Relaxed structures: Hg0.1875Zn0.8125S0.125Te0.875/MgS on Zn0.575Cd0.425Se(110)

Each layer is strained to the substrate's lattice, and an alloy is one quasirandom cell.

Bulk Hg0.1875Zn0.8125S0.125Te0.875, strained in its (110) plane (3 Hg, 2 S, 14 Te and 13 Zn atoms), relaxed in r2SCAN+rVV10:
32
Lattice="8.2675 0 0 0 11.692 0 0 0 8.9005" pbc="T T T"
Hg 0.02 0.248 0.964
Zn 4.107 0.107 1.106
Te 2.124 4.13 1.085
Te 6.151 4.195 1.058
Zn 4.102 5.786 1.096
Hg 0.038 5.905 1.133
Te 2.141 10.167 1.103
Te 6.118 10.183 1.097
Zn 6.177 2.944 3.331
Te 4.104 1.425 3.359
Te 4.109 7.17 3.367
Te 0.011 7.447 3.377
Zn 6.12 8.849 3.382
Zn 2.141 8.87 3.375
Te 0.032 1.518 3.478
Zn 2.098 3.061 3.541
Zn 4.154 0.058 5.566
S 2.145 4.235 5.582
Te 6.094 4.234 5.577
Zn 3.951 5.7 5.58
Hg 0.093 5.788 5.568
Te 2.068 10.261 5.594
Te 6.227 10.253 5.6
Zn 0.015 0.167 5.739
S 0.056 1.577 7.616
Zn 1.98 2.942 7.565
Zn 6.341 2.792 7.738
Te 4.116 1.436 7.762
Te 4.101 7.161 7.759
Te 0.016 7.435 7.769
Zn 2.154 8.845 7.775
Zn 6.106 8.799 7.763

A superlattice of the two layers (6 Hg, 32 Mg, 36 S, 28 Te and 26 Zn atoms), relaxed in r2SCAN:
128
Lattice="8.2675 0 0 0 11.692 0 0 0 33.3184" pbc="T T T"
Zn 4.117 0.222 1.009
Hg 0.018 6.051 0.987
Te 6.099 4.372 1.13
Zn 4.113 6.057 1.069
Te 2.179 10.206 1.122
Hg 0.014 0.229 1.188
Te 2.168 4.345 1.239
Te 6.087 10.225 1.187
Te 4.104 1.52 3.325
Te 0.019 7.566 3.3
Zn 6.16 3.076 3.387
Te 4.107 7.305 3.436
Zn 2.148 9.014 3.439
Zn 6.121 8.961 3.491
Te 0.046 1.685 3.559
Zn 2.143 3.216 3.635
Hg 0.081 5.928 5.504
Zn 4.158 0.177 5.565
Te 6.098 4.348 5.645
Zn 3.958 5.816 5.635
S 2.145 4.364 5.673
Te 2.057 10.396 5.652
Te 6.241 10.385 5.678
Zn 0.014 0.32 5.809
S 0.057 1.703 7.702
Zn 1.983 3.06 7.658
Te 4.121 1.549 7.784
Zn 6.342 2.915 7.823
Te 4.105 7.289 7.807
Te 0.019 7.531 7.767
Zn 6.118 8.915 7.834
Zn 2.146 8.961 7.826
Hg 0.03 0.349 9.94
Zn 4.109 0.222 10.03
Te 6.151 4.316 10.039
Zn 4.104 5.907 10.033
Hg 0.05 6.019 10.048
Te 2.135 4.245 10.068
Te 2.148 10.273 10.066
Te 6.122 10.296 10.066
Te 4.102 1.527 12.3
Zn 6.171 3.059 12.318
Te 4.11 7.282 12.304
Te 0.017 7.556 12.313
Zn 6.124 8.955 12.348
Te 0.032 1.64 12.447
Zn 2.143 8.987 12.352
Zn 2.102 3.173 12.535
Zn 4.155 0.164 14.507
Zn 3.95 5.813 14.514
Hg 0.076 5.946 14.527
S 2.13 4.348 14.574
Te 6.102 4.339 14.578
Te 2.055 10.36 14.588
Te 6.238 10.351 14.572
Zn 0.011 0.289 14.694
Zn 1.95 3.06 16.586
Te 4.104 7.328 16.648
Te 4.107 1.549 16.693
S 0.041 1.602 16.659
Zn 6.343 2.916 16.78
Zn 6.169 8.917 16.762
Zn 2.099 8.967 16.812
Te 0.02 7.426 16.855
Mg 0.007 11.683 18.595
S 6.229 4.245 18.735
S 2.039 4.252 18.654
S 6.228 10.231 18.717
Mg 4.132 5.586 18.783
S 2.037 10.244 18.767
Mg 4.132 11.518 18.837
Mg 0.003 5.607 18.897
S 0 1.371 20.632
Mg 2.063 2.746 20.62
Mg 2.059 8.608 20.632
Mg 6.211 8.619 20.614
S 4.134 1.379 20.73
Mg 6.204 2.74 20.678
S 4.137 7.207 20.651
S 8.266 7.217 20.74
S 2.069 4.287 22.563
S 6.198 4.293 22.596
Mg 4.133 5.703 22.609
S 2.071 10.126 22.584
S 6.197 10.129 22.575
Mg 0.003 11.525 22.564
Mg 4.132 11.527 22.641
Mg 0 5.684 22.651
S 0 1.364 24.506
Mg 2.068 2.77 24.517
Mg 6.199 2.766 24.531
S 4.133 7.215 24.55
Mg 2.067 8.618 24.53
Mg 6.2 8.62 24.526
S 4.133 1.37 24.563
S 0 7.222 24.557
S 2.066 4.29 26.463
S 6.199 4.293 26.464
Mg 4.133 5.698 26.496
Mg 8.267 5.69 26.475
S 2.068 10.146 26.462
S 6.198 10.144 26.465
Mg 0 11.547 26.46
Mg 4.132 11.546 26.502
S 4.131 1.382 28.437
S 8.266 1.371 28.402
Mg 2.062 2.777 28.411
Mg 6.201 2.772 28.397
S 4.131 7.22 28.445
S 8.266 7.221 28.389
Mg 2.062 8.622 28.393
Mg 6.202 8.624 28.405
S 6.192 4.31 30.32
Mg 8.264 5.683 30.32
S 2.074 10.167 30.315
S 6.186 10.167 30.333
S 2.071 4.31 30.351
Mg 4.133 5.691 30.392
Mg 4.129 11.546 30.376
Mg 8.265 11.543 30.361
S 8.258 7.355 32.096
S 0 1.469 32.206
Mg 6.189 2.751 32.213
Mg 2.086 8.597 32.194
Mg 6.171 8.619 32.236
S 4.129 1.395 32.304
Mg 2.072 2.763 32.264
S 4.131 7.221 32.339
